Relaxed point defects in YSc5N6 (C2/m)

Each is one defect in a periodic cell, named by the atoms that it adds and removes. Nearby atoms may have rearranged, and its site needn't be the most stable one. Unless it was free, the lattice is the bulk crystal's, which may come from another functional.

N in place of one Y atom (N37Sc30Y5, charge +2), loosely relaxed in r2SCAN:
72
Lattice="-8.4003 -4.8507 0.0001 -8.4003 4.8507 0.0001 3.7282 0 -10.5496" pbc="T T T"
Sc -4.63 -1.66 -10.461
Sc -4.636 1.667 -10.461
N 2.174 0 -9.65
N -3.665 -3.098 -9.151
N -6.511 -1.67 -9.219
N -0.857 -1.622 -9.202
N -9.427 0.003 -9.222
N -3.813 0.002 -9.211
N -0.861 1.617 -9.198
N -6.511 1.669 -9.219
N -3.666 3.091 -9.148
Sc -5.521 -3.185 -7.964
Sc -11.248 0.008 -8.011
Sc -5.514 3.196 -7.981
Sc -8.402 -1.653 -7.921
Sc -2.797 -1.638 -7.901
Sc -5.619 -0.002 -7.918
Sc -2.791 1.644 -7.904
Sc -8.397 1.657 -7.923
Sc -0.106 0.002 -7.84
N -7.477 -3.217 -6.67
N -13.021 0 -6.671
N -7.481 3.211 -6.655
N -10.285 -1.671 -6.597
N -4.689 -1.67 -6.62
N -7.402 0.002 -6.621
N -1.794 -0.006 -6.613
N -10.287 1.675 -6.594
N -4.696 1.68 -6.608
Sc -3.742 -3.238 -5.329
Sc -6.536 -1.618 -5.26
Y -9.315 -0.004 -5.33
Y -3.755 0.001 -5.295
Y 1.87 -0.001 -5.325
Sc -6.535 1.619 -5.278
Sc -9.322 3.219 -5.26
Sc -3.733 3.227 -5.326
Sc -9.327 -3.219 -5.244
N -5.572 -3.194 -3.937
N -8.39 -1.69 -3.896
N -2.756 -1.652 -3.906
N -11.214 0.004 -3.918
N -5.661 -0.003 -3.931
N -0.051 0.008 -3.907
N -8.405 1.69 -3.881
N -2.752 1.652 -3.915
N -5.571 3.195 -3.936
Sc -10.327 -1.555 -2.709
Sc -13.08 -0.002 -2.664
Sc -1.92 -0.007 -2.73
Sc -10.322 1.548 -2.72
Sc -7.405 -3.296 -2.613
Sc -4.683 -1.638 -2.647
Sc -7.513 -0.004 -2.619
Sc -4.688 1.634 -2.635
Sc -7.408 3.283 -2.626
N -12.09 -1.693 -1.366
N -14.768 0.001 -1.423
N -9.32 -0.011 -1.386
N -3.719 0.001 -1.361
N -12.101 1.698 -1.355
N -6.611 -1.696 -1.321
N -6.608 1.704 -1.322
N -9.277 -3.665 -1.032
N -9.281 3.667 -1.038
N -1.008 0.002 -0.355
Sc -5.711 -3.296 -0.009
Sc -2.909 -1.667 -0.011
Sc -14.119 -1.543 -0.005
Y -11.209 0.003 -0.007
Y -5.625 0 -0.008
Sc -2.918 1.678 -0.006

N in place of one Y atom (N37Sc30Y5, charge -2, atomic moments summing to 1.4 μB), loosely relaxed in r2SCAN:
72
Lattice="-8.4003 -4.8507 0.0001 -8.4003 4.8507 0.0001 3.7282 0 -10.5496" pbc="T T T"
Sc -4.631 -1.618 -10.469
Y -1.868 -0.012 -10.542
Sc 0.919 1.557 -10.461
Sc -7.394 3.268 -10.533
N -6.494 -1.711 -9.239
N -0.91 -1.666 -9.185
N -9.406 -0.006 -9.204
N -3.786 -0.028 -9.206
N -0.895 1.64 -9.207
N -6.513 1.667 -9.211
N -3.674 3.118 -9.153
N -3.654 -3.126 -9.108
N 1.715 -0.023 -9.101
Sc -5.559 -3.282 -7.999
Sc -11.265 -0.019 -8.016
Sc -5.572 3.247 -7.992
Sc -8.422 -1.658 -7.897
Sc -2.791 -1.643 -7.902
Sc -5.597 0.003 -7.89
Sc -0.012 -0.028 -7.896
Sc -8.408 1.634 -7.927
Sc -2.816 1.631 -7.907
N -7.414 -0.025 -6.655
N -7.515 -3.189 -6.578
N -10.275 -1.694 -6.618
N -4.709 -1.661 -6.6
N -13.021 -0.01 -6.643
N -1.81 -0.011 -6.56
N -4.699 1.63 -6.631
N -10.287 1.672 -6.581
N -7.516 3.168 -6.577
Sc -6.538 -1.647 -5.289
Y -9.334 -0.007 -5.304
Y -3.739 -0.015 -5.259
Sc -12.133 1.599 -5.301
Sc -0.941 1.6 -5.266
Sc -9.331 3.208 -5.278
Sc -3.743 3.222 -5.29
Y -6.531 4.829 -5.285
Sc -6.54 1.624 -5.249
N -11.254 -0.023 -3.987
N -5.557 3.158 -3.969
N -5.582 -3.192 -3.937
N -8.371 -1.659 -3.925
N -2.788 -1.669 -3.914
N -5.655 -0.011 -3.898
N -0.043 -0.003 -3.867
N -8.358 1.628 -3.939
N -2.794 1.662 -3.937
Sc -10.312 -1.583 -2.696
Sc -7.412 -3.277 -2.621
Sc -4.663 -1.664 -2.62
Sc -1.855 -0.108 -2.61
Sc -13.061 -0.015 -2.63
Sc -7.484 -0.017 -2.643
Sc -10.27 1.61 -2.627
Sc -4.659 1.637 -2.63
Sc -7.51 3.255 -2.547
N -9.449 -3.046 -1.479
N -12.157 -1.664 -1.362
N -14.771 -0.026 -1.419
N -12.161 1.635 -1.358
N -9.4 3.072 -1.41
N -6.575 -1.701 -1.318
N -9.288 -0.019 -1.348
N -3.649 -0.011 -1.326
N -6.568 1.67 -1.317
N -8.934 -3.944 -0.729
Y -11.199 -0.018 -0.005
Sc -14.08 1.557 0.001
Sc -8.402 1.693 -0.008
Sc -5.687 3.268 -0.011

N in place of one Y atom (N37Sc30Y5, charge -4), loosely relaxed in r2SCAN:
72
Lattice="-8.4003 -4.8507 0.0001 -8.4003 4.8507 0.0001 3.7282 0 -10.5496" pbc="T T T"
Y -1.885 -0.019 -10.546
Sc -7.41 3.271 -10.532
N -4.108 -3.889 -9.777
N -6.501 -1.705 -9.257
N -0.886 -1.65 -9.195
N 1.678 -0.058 -9.182
N -9.434 -0.007 -9.233
N -3.793 0.016 -9.209
N -6.531 1.648 -9.236
N -0.911 1.637 -9.208
N -3.691 3.05 -9.187
N -3.565 -2.937 -9.004
Sc -5.549 -3.29 -8.036
Sc -11.262 -0.045 -8.01
Sc -5.564 3.252 -8.031
Sc -8.423 -1.68 -7.945
Sc -2.755 -1.569 -7.863
Sc -5.588 -0.014 -7.915
Sc -0.002 -0.014 -7.933
Sc -8.415 1.645 -7.929
Sc -2.82 1.619 -7.932
N -10.291 -1.668 -6.655
N -13.037 -0.007 -6.696
N -7.423 -0.023 -6.667
N -7.506 -3.192 -6.617
N -4.72 -1.637 -6.595
N -1.808 0.003 -6.562
N -4.715 1.632 -6.64
N -10.269 1.674 -6.583
N -7.504 3.168 -6.602
Sc -6.532 -1.651 -5.304
Y -9.347 -0.012 -5.311
Y -3.747 -0.013 -5.259
Sc -12.134 1.61 -5.297
Sc -6.545 1.619 -5.285
Sc -0.949 1.602 -5.293
Sc -9.336 3.212 -5.267
Sc -3.742 3.218 -5.28
Y -6.54 4.833 -5.293
N -5.575 -3.2 -3.976
N -2.8 -1.693 -3.951
N -11.274 -0.028 -4.02
N -2.807 1.663 -3.971
N -5.561 3.149 -4.006
N -8.371 -1.663 -3.946
N -5.666 -0.014 -3.908
N -0.056 -0.014 -3.921
N -8.369 1.617 -3.945
Sc -10.279 -1.651 -2.656
Sc -7.494 -0.011 -2.668
Sc -7.533 -3.29 -2.564
Sc -4.673 -1.678 -2.638
Sc -13.075 -0.013 -2.649
Sc -1.82 -0.016 -2.553
Sc -10.276 1.628 -2.626
Sc -4.672 1.638 -2.64
Sc -7.524 3.257 -2.563
N -9.451 -3.162 -1.476
N -14.81 -0.077 -1.503
N -12.171 -1.669 -1.377
N -9.305 -0.04 -1.364
N -3.691 -0.03 -1.362
N -12.181 1.614 -1.384
N -9.401 3.112 -1.42
N -6.582 -1.708 -1.328
N -6.573 1.65 -1.343
Sc -5.732 -3.31 -0.012
Sc -8.424 -1.693 -0.038
Y -11.224 -0.021 -0.021
Sc -2.716 1.534 -0.011
Sc -8.405 1.676 0
Sc -5.714 3.27 -0.037

N in place of one Y atom (N37Sc30Y5, charge -1, atomic moments summing to 0.7 μB), loosely relaxed in r2SCAN:
72
Lattice="-8.4003 -4.8507 0.0001 -8.4003 4.8507 0.0001 3.7282 0 -10.5496" pbc="T T T"
Y -1.885 -0.014 -10.539
Sc -10.34 1.569 -10.547
Sc -7.407 3.267 -10.54
Sc -1.977 3.274 -10.54
Sc -4.618 -1.582 -10.445
Sc 0.825 1.579 -10.414
N -6.497 -1.703 -9.242
N -0.911 -1.662 -9.185
N -9.411 -0.001 -9.206
N -3.79 -0.014 -9.196
N 1.714 0.015 -9.152
N -6.512 1.668 -9.211
N -0.92 1.651 -9.2
N -3.671 3.118 -9.156
N -3.659 -3.115 -9.116
Sc -5.569 -3.271 -7.995
Sc -11.262 -0.009 -8.007
Sc -5.561 3.243 -7.999
Sc -8.43 -1.645 -7.88
Sc -2.791 -1.635 -7.896
Sc -5.594 0.014 -7.884
Sc -0.025 -0.029 -7.884
Sc -8.407 1.643 -7.924
Sc -2.813 1.628 -7.891
N -7.512 -3.188 -6.584
N -10.278 -1.691 -6.61
N -4.707 -1.669 -6.598
N -13.02 -0.012 -6.647
N -7.417 -0.026 -6.645
N -1.81 -0.01 -6.562
N -4.697 1.645 -6.628
N -10.291 1.669 -6.58
N -7.507 3.182 -6.599
Sc -6.521 -1.636 -5.31
Y -9.337 -0.007 -5.299
Y -3.743 -0.01 -5.262
Sc -12.134 1.595 -5.311
Sc -6.538 1.617 -5.25
Sc -0.937 1.596 -5.258
Sc -9.328 3.204 -5.284
Sc -3.737 3.218 -5.291
Y -6.531 4.822 -5.303
N -11.247 -0.037 -3.968
N -5.556 3.164 -3.964
N -5.571 -3.2 -3.944
N -8.383 -1.684 -3.897
N -2.787 -1.679 -3.93
N -5.658 -0.012 -3.906
N -0.047 -0.004 -3.868
N -8.361 1.633 -3.943
N -2.78 1.655 -3.924
Sc -7.333 -3.27 -2.691
Sc -10.314 -1.575 -2.701
Sc -4.651 -1.655 -2.63
Sc -1.873 -0.138 -2.639
Sc -13.048 -0.014 -2.643
Sc -7.485 -0.021 -2.639
Sc -10.27 1.603 -2.634
Sc -4.66 1.631 -2.636
Sc -7.506 3.245 -2.567
N -9.403 -3.139 -1.402
N -12.132 -1.684 -1.359
N -14.801 -0.001 -1.427
N -12.164 1.638 -1.364
N -9.405 3.072 -1.414
N -6.58 -1.701 -1.325
N -9.29 -0.035 -1.35
N -3.655 -0.011 -1.326
N -6.572 1.677 -1.317
N -8.902 -3.997 -0.7
Y -11.207 -0.013 -0.009
Sc -8.408 1.692 -0.007

N in place of one Y atom (N37Sc30Y5, charge -3, atomic moments summing to 0.7 μB), loosely relaxed in r2SCAN:
72
Lattice="-8.4003 -4.8507 0.0001 -8.4003 4.8507 0.0001 3.7282 0 -10.5496" pbc="T T T"
Sc -4.666 1.669 -10.543
N -4.121 -3.911 -9.799
N -6.505 -1.709 -9.247
N -0.911 -1.663 -9.196
N -9.425 -0.013 -9.237
N -3.795 0.004 -9.207
N 1.694 -0.029 -9.159
N -0.913 1.64 -9.207
N -6.521 1.659 -9.239
N -3.689 3.049 -9.181
N -3.594 -2.992 -9.043
Sc -5.655 -3.282 -7.958
Sc -11.265 -0.051 -8.009
Sc -5.569 3.246 -8.007
Sc -8.435 -1.665 -7.942
Sc -2.763 -1.574 -7.86
Sc -5.593 -0.015 -7.92
Sc -0.014 -0.02 -7.927
Sc -8.415 1.637 -7.936
Sc -2.818 1.616 -7.932
N -13.041 -0.007 -6.692
N -7.426 -0.019 -6.659
N -7.497 -3.196 -6.625
N -10.29 -1.677 -6.645
N -4.713 -1.655 -6.625
N -1.812 -0.007 -6.574
N -4.716 1.629 -6.636
N -10.274 1.673 -6.593
N -7.512 3.163 -6.605
Sc -6.547 -1.642 -5.281
Y -9.351 -0.01 -5.314
Y -3.746 -0.008 -5.255
Sc -12.136 1.608 -5.301
Sc -6.543 1.62 -5.289
Sc -0.951 1.603 -5.277
Sc -9.344 3.214 -5.266
Sc -3.746 3.217 -5.291
Y -6.549 4.827 -5.281
N -5.574 -3.197 -3.977
N -8.369 -1.666 -3.955
N -2.804 -1.695 -3.953
N -11.277 -0.023 -4.012
N -2.799 1.665 -3.98
N -5.561 3.161 -3.987
N -5.667 -0.021 -3.918
N -0.055 -0.017 -3.913
N -8.37 1.626 -3.94
Sc -4.667 -1.663 -2.652
Sc -10.277 -1.643 -2.656
Sc -13.07 -0.023 -2.665
Sc -7.492 -0.007 -2.658
Sc -7.525 -3.283 -2.574
Sc -1.823 -0.007 -2.561
Sc -10.271 1.625 -2.64
Sc -4.673 1.642 -2.639
Sc -7.528 3.253 -2.553
N -9.447 -3.154 -1.478
N -14.797 -0.037 -1.46
N -12.17 -1.671 -1.379
N -9.298 -0.036 -1.371
N -3.683 -0.023 -1.36
N -12.182 1.628 -1.369
N -9.404 3.111 -1.415
N -6.576 -1.71 -1.33
N -6.572 1.653 -1.349
Sc -14.015 1.55 -0.082
Sc -8.424 -1.698 -0.04
Y -11.202 -0.025 -0.02
Y -5.61 -0.018 -0.001
Sc -2.727 1.547 -0.017
Sc -11.117 3.277 0.001
Sc -5.702 3.261 -0.027

N in place of one Sc atom (N37Sc29Y6, charge +2), loosely relaxed in r2SCAN:
72
Lattice="-8.4003 -4.8507 0.0001 -8.4003 4.8507 0.0001 3.7282 0 -10.5496" pbc="T T T"
Sc -4.568 -1.577 -10.537
Y -7.426 0.02 -10.483
Sc -4.667 1.584 -10.498
N -3.66 -0.01 -9.277
N -6.599 1.814 -9.302
N -3.734 -3.18 -9.19
N -0.926 -1.66 -9.206
N -9.39 -0.002 -9.196
N 1.806 0.086 -9.215
N -0.87 1.671 -9.243
N -3.722 3.168 -9.202
N -6.425 -1.359 -8.744
Sc -2.767 -1.583 -8.017
Sc -8.37 1.687 -8.014
Sc -5.602 -3.353 -7.918
Sc -8.563 -1.72 -7.915
Sc -11.205 0.02 -7.917
Sc -0.003 0.009 -7.932
Sc -2.902 1.583 -7.928
Sc -5.603 3.117 -7.92
N -6.164 -0.896 -7.504
N -5.094 -1.378 -6.84
N -7.138 -0.201 -6.818
N -7.53 -3.235 -6.614
N -10.265 -1.644 -6.623
N -1.851 -0.026 -6.642
N -13.007 0.095 -6.616
N -10.311 1.659 -6.597
N -7.486 3.129 -6.62
N -4.634 1.811 -6.512
Sc -12.101 -1.627 -5.27
Y -9.302 -0.01 -5.281
Y -3.776 0.021 -5.331
Sc -0.947 1.58 -5.28
Sc -6.444 1.66 -5.271
Sc -9.348 3.204 -5.324
Y -6.531 4.829 -5.281
Sc -12.056 1.505 -5.188
Sc -6.576 -1.696 -5.116
N -2.799 -1.666 -3.966
N -8.348 1.635 -3.96
N -2.773 1.653 -3.953
N -5.557 -3.184 -3.944
N -8.363 -1.663 -3.934
N -11.199 0.024 -3.944
N -5.658 -0.021 -3.934
N -0.051 0.01 -3.927
N -5.56 3.19 -3.926
Sc -4.642 -1.654 -2.652
Sc -1.857 -0.032 -2.701
Sc -4.661 1.64 -2.665
Sc -7.478 -3.243 -2.608
Sc -10.247 -1.643 -2.606
Sc -13.047 -0.023 -2.606
Sc -7.454 0.024 -2.631
Sc -10.23 1.628 -2.619
Sc -7.468 3.206 -2.638
N -14.866 0.006 -1.351
N -3.654 0.027 -1.382
N -6.547 1.673 -1.364
N -9.353 3.201 -1.387
N -9.368 -3.151 -1.298
N -12.127 -1.652 -1.331
N -6.561 -1.675 -1.334
N -9.271 -0.009 -1.316
N -12.149 1.647 -1.34
Y -5.573 0.006 -0.051
Sc -2.842 1.511 -0.123
Sc -13.986 1.594 -0.024
Sc -11.18 3.227 -0.045
Sc -5.597 3.227 -0.008
Y -8.399 4.837 -0.005

N in place of one Sc atom (N37Sc29Y6, charge -2), loosely relaxed in r2SCAN:
72
Lattice="-8.4003 -4.8507 0.0001 -8.4003 4.8507 0.0001 3.7282 0 -10.5496" pbc="T T T"
Sc -4.669 1.637 -10.53
N -4.009 -2.478 -9.794
N -0.938 -1.652 -9.22
N -9.394 0.01 -9.222
N 1.8 0.043 -9.23
N -6.523 1.677 -9.24
N -0.941 1.661 -9.218
N -3.711 3.224 -9.228
N -6.665 -1.667 -9.091
N -3.778 0.234 -9.092
N -3.582 -3.381 -9.014
Sc -5.586 -0.012 -7.967
Sc -5.755 -3.176 -7.878
Sc -8.429 -1.629 -7.924
Sc -2.835 -1.583 -7.941
Sc -11.177 -0.071 -7.858
Sc -0.044 -0.003 -7.948
Sc -8.419 1.642 -7.94
Sc -2.817 1.652 -7.935
Sc -5.609 3.24 -7.922
N -4.706 -1.647 -6.689
N -13.039 0.018 -6.662
N -7.496 3.209 -6.661
N -7.518 -3.188 -6.613
N -10.306 -1.646 -6.574
N -7.431 0.033 -6.599
N -1.811 0.003 -6.631
N -10.268 1.671 -6.604
N -4.734 1.717 -6.594
Sc -3.74 -3.222 -5.293
Sc -6.557 -1.585 -5.253
Sc -0.958 -1.604 -5.301
Y -9.344 0.019 -5.275
Y -3.753 0.02 -5.302
Y 1.842 0.011 -5.269
Sc -6.549 1.616 -5.311
Sc -0.957 1.622 -5.273
Sc -3.74 3.231 -5.264
N -5.568 -3.183 -3.988
N -2.792 -1.652 -4.007
N -11.296 0.032 -3.962
N -5.663 0.011 -3.967
N -0.056 -0.012 -3.956
N -2.812 1.679 -3.99
N -8.371 -1.653 -3.933
N -8.371 1.696 -3.938
N -5.591 3.219 -3.911
Sc -4.663 -1.614 -2.677
Sc -13.054 -0.012 -2.676
Sc -1.881 0.009 -2.652
Sc -10.256 1.649 -2.658
Sc -7.487 3.228 -2.658
Sc -7.502 -3.166 -2.595
Sc -10.237 -1.64 -2.605
Sc -7.512 0.004 -2.609
Sc -4.69 1.635 -2.631
N -9.481 -3.282 -1.515
N -6.403 -1.695 -1.472
N -9.345 0.12 -1.5
N -12.163 -1.658 -1.358
N -3.726 0.003 -1.363
N -12.14 1.663 -1.353
N -6.576 1.666 -1.355
N -14.878 0.039 -1.333
N -9.38 3.24 -1.346
Sc -13.876 1.617 -0.148
Y -8.42 -4.752 -0.04
Sc -14.016 -1.6 -0.001
Sc -2.788 -1.595 -0.032
Y -5.73 -0.056 -0.011
Y -11.083 -0.047 -0.028
Sc -2.817 1.621 -0.028

N in place of one Sc atom (N37Sc29Y6, charge -4), loosely relaxed in r2SCAN:
72
Lattice="-8.4003 -4.8507 0.0001 -8.4003 4.8507 0.0001 3.7282 0 -10.5496" pbc="T T T"
Sc -10.293 -1.606 -10.54
Sc -4.682 1.638 -10.541
N -3.788 -2.424 -9.829
N -0.898 -1.651 -9.197
N -9.348 -0.039 -9.198
N 1.8 0.048 -9.235
N -0.952 1.645 -9.224
N -6.525 1.672 -9.237
N -3.717 3.22 -9.231
N -6.698 -1.67 -9.103
N -3.794 0.247 -9.094
N -3.573 -3.457 -8.971
Sc -5.638 -3.162 -7.966
Sc -2.841 -1.622 -7.961
Sc -5.589 -0.02 -7.988
Sc -8.428 -1.621 -7.938
Sc -11.194 -0.055 -7.87
Sc -0.03 0.006 -7.949
Sc -8.413 1.635 -7.937
Sc -2.811 1.647 -7.934
Sc -5.604 3.24 -7.91
N -4.709 -1.643 -6.685
N -7.49 3.207 -6.662
N -7.498 -3.185 -6.605
N -13.04 -0.042 -6.602
N -7.429 0.029 -6.595
N -1.806 0.015 -6.633
N -10.267 1.669 -6.603
N -4.73 1.706 -6.605
N -10.301 -1.669 -6.549
Y -6.549 -4.831 -5.28
Sc -3.739 -3.23 -5.281
Sc -12.148 -1.61 -5.27
Sc -6.553 -1.599 -5.295
Sc -0.958 -1.601 -5.298
Y -9.349 0.019 -5.278
Y -3.751 0.021 -5.304
Sc -6.544 1.613 -5.304
Sc -0.95 1.625 -5.285
N -5.556 -3.189 -3.991
N -2.783 -1.652 -4.028
N -11.294 0.028 -3.954
N -5.657 0.042 -4.001
N -0.061 -0.017 -3.954
N -8.374 1.707 -3.956
N -2.816 1.672 -3.971
N -8.382 -1.652 -3.946
N -5.6 3.218 -3.897
Sc -4.669 -1.617 -2.66
Sc -7.489 3.235 -2.656
Sc -7.498 -3.137 -2.588
Sc -10.243 -1.63 -2.599
Sc -13.071 0.019 -2.639
Sc -7.497 -0.008 -2.627
Sc -1.885 0.017 -2.65
Sc -4.698 1.636 -2.634
Sc -10.267 1.652 -2.648
N -6.425 -1.598 -1.615
N -9.479 -3.278 -1.507
N -9.359 0.131 -1.503
N -12.171 -1.658 -1.354
N -3.729 -0.005 -1.356
N -12.148 1.675 -1.359
N -14.891 0.031 -1.337
N -6.582 1.663 -1.346
N -9.381 3.244 -1.349
Y -8.414 -4.735 -0.024
Sc -5.643 -3.229 0.001
Sc -2.823 -1.604 -0.038
Y -5.777 -0.108 -0.009
Y -11.127 -0.037 -0.015
Sc -2.827 1.628 -0.009

N in place of one Sc atom (N37Sc29Y6, charge -1, atomic moments summing to 0.7 μB), loosely relaxed in r2SCAN:
72
Lattice="-8.4003 -4.8507 0.0001 -8.4003 4.8507 0.0001 3.7282 0 -10.5496" pbc="T T T"
Sc -10.278 -1.598 -10.546
N -4.093 -2.436 -9.845
N -0.944 -1.653 -9.227
N -9.405 0.022 -9.227
N 1.805 0.04 -9.226
N -6.514 1.667 -9.235
N -0.938 1.664 -9.22
N -3.714 3.233 -9.221
N -3.633 -3.277 -9.092
N -6.66 -1.671 -9.077
N -3.745 0.179 -9.069
Sc -5.595 -0.017 -7.954
Sc -5.766 -3.178 -7.859
Sc -8.434 -1.624 -7.919
Sc -2.781 -1.506 -7.865
Sc -11.178 -0.07 -7.862
Sc -0.03 0.005 -7.933
Sc -8.422 1.643 -7.933
Sc -2.812 1.658 -7.928
Sc -5.61 3.237 -7.919
N -4.694 -1.648 -6.68
N -13.035 0.026 -6.667
N -7.499 3.207 -6.658
N -7.525 -3.184 -6.608
N -10.315 -1.626 -6.594
N -7.434 0.028 -6.603
N -1.813 0.01 -6.619
N -10.301 1.674 -6.637
N -4.727 1.714 -6.596
Y -6.551 -4.842 -5.266
Sc -9.353 -3.22 -5.263
Sc -3.748 -3.226 -5.296
Sc -12.137 -1.614 -5.265
Sc -0.94 -1.6 -5.281
Y -9.341 0.021 -5.276
Y -3.756 0.032 -5.278
Sc -6.551 1.615 -5.31
Sc -6.55 -1.585 -5.249
N -5.57 -3.179 -3.984
N -2.788 -1.655 -4.006
N -11.288 0.024 -3.963
N -5.667 0.008 -3.961
N -0.065 -0.004 -3.968
N -8.381 1.696 -3.954
N -2.802 1.682 -3.977
N -8.377 -1.653 -3.933
N -5.584 3.211 -3.916
Sc -4.655 -1.617 -2.677
Sc -13.052 -0.012 -2.681
Sc -1.892 0.002 -2.664
Sc -10.267 1.646 -2.672
Sc -7.479 3.219 -2.676
Sc -7.489 -3.174 -2.601
Sc -10.232 -1.643 -2.598
Sc -7.504 -0.002 -2.605
Sc -4.685 1.631 -2.632
N -9.459 -3.305 -1.496
N -6.407 -1.696 -1.463
N -9.342 0.13 -1.488
N -12.157 -1.662 -1.356
N -3.714 0.002 -1.359
N -12.136 1.657 -1.351
N -6.58 1.668 -1.354
N -9.373 3.214 -1.352
N -14.888 0.035 -1.336
Sc -13.871 1.614 -0.155
Y -0.049 0.01 -0.077
Sc -2.793 -1.608 -0.031
Y -11.092 -0.054 -0.022
Y -5.701 -0.042 -0.017
Sc -8.412 1.595 -0.006
Sc -2.808 1.622 -0.023

N in place of one Sc atom (N37Sc29Y6, charge -3, atomic moments summing to 0.7 μB), loosely relaxed in r2SCAN:
72
Lattice="-8.4003 -4.8507 0.0001 -8.4003 4.8507 0.0001 3.7282 0 -10.5496" pbc="T T T"
Sc -10.291 -1.601 -10.545
Sc -4.678 1.641 -10.536
N -3.797 -2.472 -9.869
N -0.91 -1.654 -9.207
N -9.38 -0.007 -9.219
N 1.795 0.046 -9.232
N -6.525 1.672 -9.24
N -0.951 1.652 -9.222
N -3.715 3.225 -9.23
N -6.677 -1.671 -9.088
N -3.79 0.228 -9.087
N -3.645 -3.404 -8.949
Sc -2.839 -1.61 -7.953
Sc -5.592 -0.018 -7.971
Sc -0.042 -0.004 -7.951
Sc -5.712 -3.177 -7.903
Sc -8.43 -1.627 -7.933
Sc -11.195 -0.059 -7.858
Sc -8.416 1.638 -7.939
Sc -2.816 1.649 -7.937
Sc -5.61 3.238 -7.914
N -4.717 -1.638 -6.679
N -7.495 3.208 -6.659
N -7.513 -3.189 -6.606
N -10.307 -1.653 -6.563
N -13.044 -0.023 -6.623
N -7.434 0.032 -6.597
N -1.808 0.009 -6.632
N -10.271 1.67 -6.608
N -4.732 1.713 -6.6
Y -6.556 -4.836 -5.268
Sc -3.744 -3.228 -5.281
Sc -6.556 -1.592 -5.274
Sc -0.959 -1.602 -5.298
Y -9.345 0.021 -5.276
Y -3.75 0.021 -5.304
Sc -6.547 1.614 -5.306
Sc -0.954 1.622 -5.278
Sc -3.748 3.234 -5.266
N -5.56 -3.188 -3.994
N -2.783 -1.653 -4.02
N -11.293 0.031 -3.956
N -5.658 0.033 -3.993
N -0.061 -0.014 -3.954
N -2.814 1.677 -3.979
N -8.379 -1.653 -3.942
N -8.373 1.705 -3.947
N -5.598 3.22 -3.901
Sc -4.66 -1.611 -2.675
Sc -13.059 0.002 -2.658
Sc -10.257 1.65 -2.655
Sc -7.489 3.232 -2.651
Sc -7.495 -3.142 -2.591
Sc -10.24 -1.635 -2.599
Sc -7.497 -0.005 -2.622
Sc -1.88 0.015 -2.648
Sc -4.694 1.635 -2.632
N -6.401 -1.626 -1.585
N -9.478 -3.278 -1.506
N -9.351 0.128 -1.5
N -12.165 -1.659 -1.356
N -3.725 0.003 -1.359
N -14.876 0.033 -1.334
N -12.152 1.67 -1.349
N -6.581 1.662 -1.348
N -9.38 3.243 -1.345
Sc -13.944 1.622 -0.094
Y -8.412 -4.729 -0.029
Sc -2.803 -1.597 -0.032
Y -11.098 -0.051 -0.021
Y -5.763 -0.096 -0.011
Sc -2.829 1.62 -0.018

Y in place of one N atom (N35Sc30Y7, charge +4), loosely relaxed in r2SCAN:
72
Lattice="-8.4003 -4.8507 0.0001 -8.4003 4.8507 0.0001 3.7282 0 -10.5496" pbc="T T T"
N -6.59 -1.616 -9.281
N 1.735 -0.018 -9.252
N -0.938 -1.676 -9.205
N -9.359 -0.036 -9.234
N -3.797 -0.026 -9.211
N -6.549 1.647 -9.2
N -0.927 1.643 -9.232
N -3.725 3.121 -9.223
N -3.766 -3.247 -9.14
Sc -6.082 -3.169 -8.198
Sc -10.991 -0.367 -8.159
Sc -2.692 -1.443 -8.004
Sc -5.677 3.091 -7.957
Sc -8.451 -1.645 -7.923
Sc -5.646 -0.018 -7.917
Sc -0.038 -0.047 -7.927
Sc -8.409 1.609 -7.919
Sc -2.823 1.574 -7.921
Y -3.968 -3.517 -7.034
N -10.305 -1.703 -6.652
N -7.508 -3.212 -6.647
N -4.78 -1.612 -6.626
N -7.455 -0.019 -6.635
N -1.829 -0.013 -6.633
N -10.34 1.671 -6.551
N -4.709 1.664 -6.61
N -7.51 3.163 -6.621
Sc -6.561 -1.624 -5.27
Y -9.36 -0.025 -5.274
Y -3.751 -0.04 -5.272
Sc -6.559 1.594 -5.284
Sc -0.944 1.592 -5.267
Y 1.812 -0.018 -5.242
Sc -3.73 3.11 -5.214
Sc -9.311 3.229 -5.248
Sc -12.029 1.698 -4.647
N -0.048 -0.021 -3.951
N -2.783 1.65 -3.955
N -5.584 3.17 -3.95
N -5.577 -3.21 -3.929
N -8.397 -1.687 -3.938
N -5.676 -0.018 -3.925
N -8.394 1.645 -3.924
N -2.723 -1.61 -3.818
N -11.245 -0.031 -3.844
Sc -10.263 -1.66 -2.655
Sc -7.475 -0.02 -2.664
Sc -4.706 1.594 -2.683
Sc -7.496 -3.231 -2.622
Sc -13.109 -0.077 -2.6
Sc -1.864 -0.001 -2.619
Sc -7.475 3.198 -2.645
Sc -4.73 -1.589 -2.528
Sc -10.159 1.622 -2.533
N -12.198 -1.69 -1.365
N -3.709 -0.005 -1.372
N -6.57 1.648 -1.361
N -9.364 -3.204 -1.348
N -6.58 -1.69 -1.336
N -14.897 -0.024 -1.339
N -9.265 -0.01 -1.33
N -12.209 1.67 -1.324
N -9.36 3.165 -1.313
Y -11.22 -0.006 -0.058
Sc -2.888 1.588 -0.129
Sc -5.601 3.151 -0.116
Sc -8.424 -1.61 -0.042
Y -5.623 0.006 -0.024
Sc -14.003 1.594 -0.035
Sc -8.399 1.584 -0.01
Sc -11.221 3.209 -0.009
Y -8.427 4.821 -0.003
